Relaxed point defects in OsTa4 (I4/m)

Each is one defect in a periodic cell, named by the atoms that it adds and removes. Nearby atoms may have rearranged, and its site needn't be the most stable one. Unless it was free, the lattice is the bulk crystal's, which may come from another functional.

One Ta vacancy (Os12Ta47), relaxed in r2SCAN:
59
Lattice="-7.3105 7.3105 0 7.3105 0 9.5831 14.621 14.621 19.1662" pbc="T T T"
Ta -0.687 2.173 1.576
Ta 1.506 2.949 3.225
Ta -1.494 4.362 3.193
Os 3.648 3.656 4.8
Ta 0.695 5.151 4.804
Ta -2.149 6.598 4.802
Ta 4.359 1.509 6.392
Ta 2.945 5.812 6.393
Os 0.001 7.317 6.402
Os 3.653 3.657 7.988
Ta 5.143 6.628 7.986
Ta 2.107 8.041 8.015
Ta -0.694 9.497 8.002
Ta 4.303 8.932 9.542
Ta 5.764 4.389 9.59
Ta 2.934 5.834 9.583
Os 1.342 10.225 9.596
Os 0.005 14.594 9.588
Ta 8.036 5.107 11.172
Ta 5.15 6.623 11.177
Ta 2.143 8.07 11.161
Ta 6.598 9.454 11.169
Os 3.671 10.961 11.231
Os 7.313 7.302 12.779
Ta 4.359 8.81 12.778
Ta 8.811 10.258 12.764
Ta 5.813 11.671 12.77
Ta 2.953 13.115 12.78
Ta 9.457 8.021 14.38
Ta 6.611 9.461 14.375
Ta 8.025 12.458 14.378
Ta 5.159 13.918 14.374
Ta 11.638 8.861 15.995
Ta 8.9 10.292 15.991
Ta 5.813 11.676 15.971
Ta 10.293 13.061 15.994
Os 7.319 14.601 15.975
Ta 7.995 12.417 17.6
Ta 12.489 13.953 17.573
Ta 9.472 15.281 17.573
Ta 6.644 16.733 17.577
Ta 13.074 11.637 19.147
Ta 10.295 12.978 19.132
Os 14.608 14.602 19.177
Ta 11.672 16.129 19.169
Ta 8.824 17.563 19.167
Ta 15.327 12.476 20.756
Ta 12.458 13.912 20.755
Ta 9.462 15.293 20.752
Os 10.965 18.276 20.767
Os 14.624 14.625 22.352
Ta 11.665 16.117 22.351
Ta 10.261 20.437 22.352
Os 10.96 18.273 23.933
Ta 16.775 15.317 23.96
Ta 13.907 16.767 23.964
Ta 16.129 17.565 25.563
Ta 13.04 18.938 25.602
Ta 15.314 19.774 27.152

One Os vacancy (Os11Ta48), relaxed in r2SCAN:
59
Lattice="-7.3105 7.3105 0 7.3105 0 9.5831 14.621 14.621 19.1662" pbc="T T T"
Ta -0.673 2.089 1.567
Ta 1.502 2.943 3.191
Ta -1.499 4.353 3.189
Os 3.655 3.655 4.792
Ta 0.706 5.154 4.788
Ta -2.157 6.604 4.788
Ta 4.368 1.502 6.392
Ta 2.943 5.808 6.392
Os 0 7.311 6.363
Os 3.655 3.655 7.98
Ta 5.164 6.601 7.983
Ta 2.089 7.983 8.016
Ta -0.673 9.4 8.016
Ta 5.823 4.345 9.583
Ta 2.986 5.777 9.583
Os 7.311 7.311 9.583
Ta 4.345 8.798 9.583
Ta 1.534 10.297 9.583
Ta 2.089 7.983 11.15
Ta 8.02 5.164 11.183
Ta 5.164 6.601 11.183
Ta 6.601 9.457 11.183
Os 3.655 10.966 11.186
Os 7.311 7.311 12.78
Ta 4.353 8.81 12.772
Ta 8.81 10.268 12.772
Ta 5.808 11.678 12.774
Ta 2.957 13.122 12.772
Ta 9.467 8.017 14.371
Ta 6.604 9.467 14.371
Os 10.966 10.966 14.375
Ta 8.017 12.464 14.378
Ta 5.154 13.915 14.378
Ta 11.664 8.81 15.977
Ta 8.813 10.253 15.975
Ta 5.811 11.664 15.977
Ta 10.268 13.122 15.977
Os 7.311 14.621 15.97
Os 10.966 10.966 17.564
Ta 8.02 12.475 17.566
Ta 12.532 13.948 17.6
Ta 9.457 15.331 17.566
Ta 6.601 16.767 17.566
Ta 13.087 11.635 19.166
Ta 10.276 13.134 19.166
Ta 11.635 16.155 19.166
Ta 8.798 17.586 19.166
Ta 15.294 12.532 20.733
Ta 12.532 13.948 20.733
Ta 9.457 15.331 20.766
Os 10.966 18.276 20.769
Os 14.621 14.621 22.386
Ta 11.678 16.123 22.357
Ta 10.253 20.429 22.357
Ta 16.778 15.327 23.961
Ta 13.915 16.778 23.961
Ta 16.12 17.578 25.561
Ta 13.119 18.989 25.558
Ta 15.294 19.842 27.183
